Relaxed structures from a DFT study of SiMe4 adsorbed on fluorinated monoclinic HfO2(001), with 7.6 bridging F per nm²

They can include metastable forms and reference structures, such as a clean host or a free molecule. Learned potentials proposed many of the starting structures, and made any amorphous part.

A slab (C4F16H12Hf32O56Si), relaxed in r2SCAN+rVV10 with the first 28 atoms held:
121
Lattice="10.179 0 0 0 10.3684 0 0 0 31" pbc="T T F"
F 4.031 1.17 5
F 9.121 1.17 5
F 4.032 6.354 5
F 9.121 6.354 5
O 4.256 3.743 5.235
O 9.346 3.743 5.235
O 4.256 8.927 5.235
O 9.346 8.927 5.235
F 1.398 0.967 5.609
F 6.487 0.967 5.609
F 1.398 6.151 5.609
F 6.488 6.151 5.609
Hf 3.034 4.912 6.149
Hf 8.123 4.912 6.149
Hf 3.034 10.096 6.149
Hf 8.123 10.096 6.149
Hf 0.001 2.387 6.374
Hf 5.09 2.387 6.374
Hf 0.001 7.572 6.374
Hf 5.09 7.572 6.374
O 1.676 3.53 6.748
O 6.765 3.53 6.748
O 1.676 8.714 6.748
O 6.765 8.714 6.748
O 3.606 1.24 7.465
O 8.695 1.24 7.466
O 3.606 6.424 7.466
O 8.695 6.424 7.465
O 4.037 3.888 7.769
O 9.127 3.889 7.769
O 4.035 9.073 7.775
O 9.128 9.073 7.77
O 0.854 1.597 8.264
O 5.941 1.596 8.264
O 0.852 6.784 8.262
O 5.944 6.78 8.261
Hf 2.461 2.775 8.666
Hf 7.549 2.773 8.663
Hf 2.456 7.961 8.67
Hf 7.55 7.957 8.664
Hf 4.707 0.227 9.115
Hf 9.805 0.223 9.116
Hf 4.706 5.411 9.111
Hf 9.795 5.411 9.111
O 1.27 4.219 9.447
O 6.36 9.402 9.447
O 6.354 4.213 9.453
O 1.275 9.402 9.463
O 3.139 1.324 10.059
O 8.232 1.325 10.055
O 3.139 6.511 10.056
O 8.229 6.509 10.054
O 3.615 3.844 10.344
O 8.7 3.849 10.34
O 8.711 9.029 10.345
O 3.619 9.034 10.362
O 0.399 6.141 10.948
O 5.482 6.137 10.949
O 0.398 0.949 10.959
O 5.486 0.95 10.955
Hf 2.054 4.948 11.283
Hf 7.136 4.944 11.285
Hf 2.064 10.138 11.313
Hf 7.139 10.123 11.284
Hf 4.29 2.393 11.741
Hf 9.373 2.397 11.724
Hf 4.295 7.586 11.741
Hf 9.395 7.588 11.734
O 0.81 3.571 12.112
O 5.905 3.567 12.136
O 0.838 8.746 12.136
O 5.929 8.726 12.113
O 7.784 1.28 12.637
O 2.711 6.478 12.642
O 7.813 6.464 12.635
O 2.716 1.299 12.652
O 3.151 3.944 12.917
O 8.245 3.931 12.923
O 8.258 9.115 12.924
O 3.175 9.143 12.972
O 10.125 1.673 13.638
O 5.082 6.808 13.648
O 5.05 1.666 13.673
O 10.162 6.844 13.663
Hf 1.641 2.78 13.994
Hf 6.752 2.776 14.012
Hf 6.764 7.941 14.004
Hf 1.678 7.96 14.026
Hf 8.806 0.264 14.25
Hf 3.718 5.44 14.256
Hf 8.811 5.449 14.254
Hf 3.706 0.292 14.36
F 5.359 9.322 14.718
F 0.286 4.229 14.774
F 5.371 4.21 14.787
F 0.276 9.407 14.764
O 2.33 1.386 15.161
O 7.585 1.429 15.183
O 2.493 6.595 15.185
O 7.592 6.609 15.185
F 2.758 3.951 15.387
F 7.826 3.988 15.39
F 2.717 9.151 15.44
F 7.807 9.183 15.391
H 5.585 0.754 16.142
H 4.242 1.868 16.646
C 4.788 0.948 16.865
H 4.093 0.106 16.956
H 7.532 2.537 17.616
H 7.425 9.815 17.933
H 6.205 3.542 18.194
C 6.789 2.643 18.408
Si 5.705 1.128 18.513
H 6.101 9.065 18.821
C 6.73 9.957 18.763
H 7.317 2.811 19.35
H 3.81 2.193 19.714
H 7.311 10.011 19.686
H 3.782 0.442 19.929
C 4.438 1.314 19.874
H 4.922 1.425 20.848

A slab (C4F16H12Hf32O56Si), relaxed in r2SCAN+rVV10 with the first 28 atoms held:
121
Lattice="10.179 0 0 0 10.3684 0 0 0 31" pbc="T T F"
F 4.031 1.17 5
F 9.121 1.17 5
F 4.032 6.354 5
F 9.121 6.354 5
O 4.256 3.743 5.235
O 9.346 3.743 5.235
O 4.256 8.927 5.235
O 9.346 8.927 5.235
F 1.398 0.967 5.609
F 6.487 0.967 5.609
F 1.398 6.151 5.609
F 6.488 6.151 5.609
Hf 3.034 4.912 6.149
Hf 8.123 4.912 6.149
Hf 3.034 10.096 6.149
Hf 8.123 10.096 6.149
Hf 0.001 2.387 6.374
Hf 5.09 2.387 6.374
Hf 0.001 7.572 6.374
Hf 5.09 7.572 6.374
O 1.676 3.53 6.748
O 6.765 3.53 6.748
O 1.676 8.714 6.748
O 6.765 8.714 6.748
O 3.606 1.24 7.465
O 8.695 1.24 7.466
O 3.606 6.424 7.466
O 8.695 6.424 7.465
O 4.037 3.888 7.77
O 9.127 3.889 7.77
O 4.036 9.074 7.773
O 9.128 9.073 7.77
O 0.854 1.597 8.263
O 5.941 1.598 8.265
O 0.852 6.782 8.262
O 5.943 6.781 8.263
Hf 2.46 2.774 8.666
Hf 7.55 2.773 8.664
Hf 2.457 7.96 8.668
Hf 7.55 7.958 8.664
Hf 4.707 0.227 9.115
Hf 9.802 0.225 9.116
Hf 4.707 5.41 9.112
Hf 9.796 5.411 9.112
O 6.362 9.407 9.444
O 1.27 4.218 9.45
O 6.355 4.213 9.452
O 1.273 9.402 9.459
O 3.139 1.325 10.058
O 8.231 1.325 10.056
O 3.139 6.51 10.056
O 8.229 6.509 10.054
O 3.616 3.844 10.346
O 8.702 3.848 10.342
O 8.71 9.03 10.344
O 3.618 9.032 10.355
O 0.399 6.141 10.948
O 5.483 0.948 10.96
O 0.398 0.952 10.957
O 5.481 6.132 10.95
Hf 2.053 4.948 11.286
Hf 7.137 4.942 11.286
Hf 2.061 10.136 11.304
Hf 7.14 10.124 11.285
Hf 4.291 2.398 11.742
Hf 9.376 2.398 11.73
Hf 4.294 7.584 11.738
Hf 9.391 7.587 11.733
O 0.812 3.571 12.119
O 5.909 3.564 12.135
O 0.832 8.748 12.131
O 5.932 8.72 12.102
O 2.716 1.296 12.649
O 7.788 1.28 12.64
O 2.71 6.476 12.643
O 7.811 6.463 12.635
O 3.155 3.944 12.923
O 8.246 3.93 12.926
O 8.256 9.116 12.926
O 3.17 9.138 12.955
O 10.133 1.67 13.648
O 5.078 6.817 13.648
O 5.051 1.672 13.681
O 10.163 6.841 13.659
Hf 1.647 2.785 14.005
Hf 6.751 2.78 14.022
Hf 6.762 7.942 14.001
Hf 1.672 7.963 14.02
Hf 3.706 0.29 14.326
Hf 8.802 0.268 14.254
Hf 3.716 5.448 14.264
Hf 8.813 5.448 14.255
F 5.364 9.354 14.683
F 0.283 4.228 14.778
F 5.372 4.223 14.781
F 0.271 9.405 14.766
O 2.376 1.408 15.171
O 7.582 1.433 15.187
O 2.493 6.612 15.188
O 7.602 6.617 15.183
F 2.743 3.975 15.391
F 7.822 3.996 15.395
F 2.715 9.166 15.424
F 7.797 9.187 15.393
H 5.549 0.652 16.231
H 3.816 0.442 16.813
H 6.116 7.816 16.975
C 4.853 0.677 17.075
H 4.339 7.929 17.053
H 4.843 1.697 17.465
C 5.265 8.047 17.622
H 7.832 10.046 17.949
Si 5.413 9.769 18.349
H 5.265 7.297 18.418
C 7.184 10.12 18.826
H 7.297 0.754 19.245
H 7.544 9.404 19.569
H 3.246 9.71 19.558
C 4.283 9.918 19.832
H 4.318 0.552 20.263
H 4.566 9.21 20.615

A slab (C4F16H12Hf32O56Si), relaxed in r2SCAN+rVV10 with the first 28 atoms held:
121
Lattice="10.179 0 0 0 10.3684 0 0 0 31" pbc="T T F"
F 4.031 1.17 5
F 9.121 1.17 5
F 4.032 6.354 5
F 9.121 6.354 5
O 4.256 3.743 5.235
O 9.346 3.743 5.235
O 4.256 8.927 5.235
O 9.346 8.927 5.235
F 1.398 0.967 5.609
F 6.487 0.967 5.609
F 1.398 6.151 5.609
F 6.488 6.151 5.609
Hf 3.034 4.912 6.149
Hf 8.123 4.912 6.149
Hf 3.034 10.096 6.149
Hf 8.123 10.096 6.149
Hf 0.001 2.387 6.374
Hf 5.09 2.387 6.374
Hf 0.001 7.572 6.374
Hf 5.09 7.572 6.374
O 1.676 3.53 6.748
O 6.765 3.53 6.748
O 1.676 8.714 6.748
O 6.765 8.714 6.748
O 3.606 1.24 7.465
O 8.695 1.24 7.466
O 3.606 6.424 7.466
O 8.695 6.424 7.465
O 4.039 3.889 7.771
O 9.124 3.889 7.775
O 4.037 9.073 7.769
O 9.127 9.073 7.769
O 0.854 1.595 8.261
O 5.942 1.599 8.262
O 0.852 6.781 8.264
O 5.944 6.781 8.264
Hf 2.461 2.773 8.664
Hf 7.545 2.777 8.67
Hf 2.46 7.957 8.663
Hf 7.55 7.959 8.666
Hf 4.706 0.228 9.111
Hf 9.795 0.227 9.111
Hf 4.715 5.408 9.116
Hf 9.796 5.411 9.115
O 1.27 4.218 9.447
O 6.359 9.403 9.448
O 6.364 4.217 9.463
O 1.264 9.397 9.452
O 3.139 1.325 10.054
O 8.228 1.327 10.056
O 3.143 6.509 10.055
O 8.229 6.509 10.059
O 3.621 3.845 10.345
O 3.61 9.034 10.34
O 8.705 9.028 10.344
O 8.708 3.85 10.362
O 0.393 0.954 10.948
O 5.489 0.958 10.947
O 0.396 6.135 10.955
O 5.487 6.134 10.958
Hf 2.049 4.939 11.284
Hf 7.153 4.954 11.313
Hf 2.046 10.129 11.285
Hf 7.143 10.133 11.283
Hf 4.305 2.404 11.735
Hf 9.384 2.403 11.742
Hf 4.284 7.582 11.725
Hf 9.379 7.577 11.741
O 0.839 3.542 12.113
O 5.926 3.562 12.136
O 0.815 8.752 12.136
O 5.899 8.756 12.112
O 2.723 1.28 12.635
O 7.8 1.294 12.642
O 2.694 6.465 12.637
O 7.805 6.483 12.652
O 3.168 3.931 12.924
O 3.155 9.116 12.924
O 8.24 9.129 12.917
O 8.264 3.959 12.971
O 10.171 1.624 13.648
O 5.035 6.858 13.638
O 5.073 1.659 13.663
O 10.139 6.85 13.671
Hf 1.673 2.758 14.004
Hf 6.767 2.777 14.026
Hf 1.661 7.961 14.012
Hf 6.73 7.965 13.995
Hf 3.716 5.449 14.249
Hf 3.721 0.266 14.255
Hf 8.807 0.257 14.256
Hf 8.795 5.478 14.359
F 0.268 4.138 14.72
F 5.364 4.223 14.765
F 0.28 9.395 14.786
F 5.374 9.413 14.774
O 2.503 1.427 15.185
O 7.583 1.413 15.185
O 2.495 6.614 15.182
O 7.42 6.572 15.162
F 2.716 4.001 15.391
F 7.806 3.969 15.44
F 7.846 9.138 15.388
F 2.734 9.174 15.39
H 0.495 5.937 16.143
H 9.353 7.075 16.647
H 9.164 5.317 16.948
C 9.879 6.143 16.865
H 2.477 7.652 17.62
H 2.287 4.553 17.94
H 1.19 8.688 18.234
C 1.748 7.767 18.424
Si 0.616 6.288 18.517
H 0.928 3.842 18.809
C 1.587 4.713 18.764
H 2.295 7.9 19.361
H 2.16 4.741 19.693
H 8.928 7.405 19.714
H 8.851 5.656 19.931
C 9.531 6.508 19.877
H 10.016 6.607 20.851

A slab (C4F16H12Hf32O56Si), relaxed in r2SCAN+rVV10 with the first 28 atoms held:
121
Lattice="10.179 0 0 0 10.3684 0 0 0 31" pbc="T T F"
F 4.031 1.17 5
F 9.121 1.17 5
F 4.032 6.354 5
F 9.121 6.354 5
O 4.256 3.743 5.235
O 9.346 3.743 5.235
O 4.256 8.927 5.235
O 9.346 8.927 5.235
F 1.398 0.967 5.609
F 6.487 0.967 5.609
F 1.398 6.151 5.609
F 6.488 6.151 5.609
Hf 3.034 4.912 6.149
Hf 8.123 4.912 6.149
Hf 3.034 10.096 6.149
Hf 8.123 10.096 6.149
Hf 0.001 2.387 6.374
Hf 5.09 2.387 6.374
Hf 0.001 7.572 6.374
Hf 5.09 7.572 6.374
O 1.676 3.53 6.748
O 6.765 3.53 6.748
O 1.676 8.714 6.748
O 6.765 8.714 6.748
O 3.606 1.24 7.465
O 8.695 1.24 7.466
O 3.606 6.424 7.466
O 8.695 6.424 7.465
O 4.039 3.889 7.77
O 9.125 3.889 7.773
O 4.037 9.073 7.769
O 9.126 9.073 7.77
O 0.853 1.597 8.263
O 5.942 1.597 8.262
O 0.851 6.783 8.266
O 5.943 6.781 8.263
Hf 2.461 2.774 8.664
Hf 7.547 2.776 8.667
Hf 2.461 7.957 8.664
Hf 7.55 7.958 8.666
Hf 4.707 0.227 9.112
Hf 9.796 0.226 9.112
Hf 4.713 5.409 9.115
Hf 9.796 5.411 9.115
O 1.273 4.223 9.443
O 6.363 4.218 9.458
O 1.266 9.397 9.451
O 6.359 9.401 9.451
O 3.139 1.325 10.053
O 8.229 1.326 10.056
O 3.141 6.509 10.056
O 8.228 6.509 10.058
O 3.62 3.845 10.343
O 3.613 9.031 10.342
O 8.705 9.028 10.347
O 8.708 3.848 10.354
O 5.489 0.956 10.948
O 0.391 0.946 10.951
O 0.392 6.13 10.961
O 5.487 6.135 10.957
Hf 2.051 4.939 11.285
Hf 7.15 4.951 11.302
Hf 2.047 10.125 11.286
Hf 7.143 10.131 11.287
Hf 4.301 2.402 11.732
Hf 9.384 2.399 11.737
Hf 4.287 7.582 11.731
Hf 9.381 7.582 11.742
O 0.845 3.531 12.099
O 5.921 3.563 12.13
O 0.82 8.746 12.135
O 5.902 8.755 12.121
O 2.721 1.277 12.634
O 7.8 1.291 12.643
O 2.698 6.464 12.64
O 7.804 6.479 12.65
O 3.167 3.93 12.925
O 3.157 9.113 12.926
O 8.245 9.128 12.925
O 8.259 3.953 12.952
O 10.166 1.635 13.65
O 5.045 6.853 13.649
O 5.073 1.656 13.656
O 10.139 6.857 13.683
Hf 1.673 2.756 14.001
Hf 6.76 2.777 14.017
Hf 1.662 7.963 14.023
Hf 6.738 7.968 14.007
Hf 3.726 0.262 14.254
Hf 8.806 0.264 14.266
Hf 3.711 5.451 14.255
Hf 8.795 5.473 14.321
F 0.279 4.179 14.671
F 5.36 4.219 14.765
F 0.283 9.407 14.781
F 5.373 9.41 14.779
O 2.516 1.431 15.181
O 7.577 1.426 15.185
O 2.492 6.616 15.187
O 7.471 6.593 15.173
F 2.708 4.001 15.393
F 7.804 3.981 15.419
F 2.734 9.179 15.395
F 7.833 9.16 15.392
H 0.465 5.804 16.267
H 8.902 5.615 16.822
H 0.991 2.524 16.879
H 9.389 2.671 16.893
C 9.945 5.789 17.109
C 0.118 2.743 17.499
H 9.967 6.782 17.564
H 2.703 4.687 17.982
H 0.073 1.96 18.261
Si 0.272 4.427 18.314
C 2.038 4.718 18.848
H 2.158 5.691 19.33
H 8.256 4.314 19.464
H 2.37 3.953 19.553
C 9.285 4.507 19.774
H 9.31 5.488 20.255
H 9.547 3.761 20.529
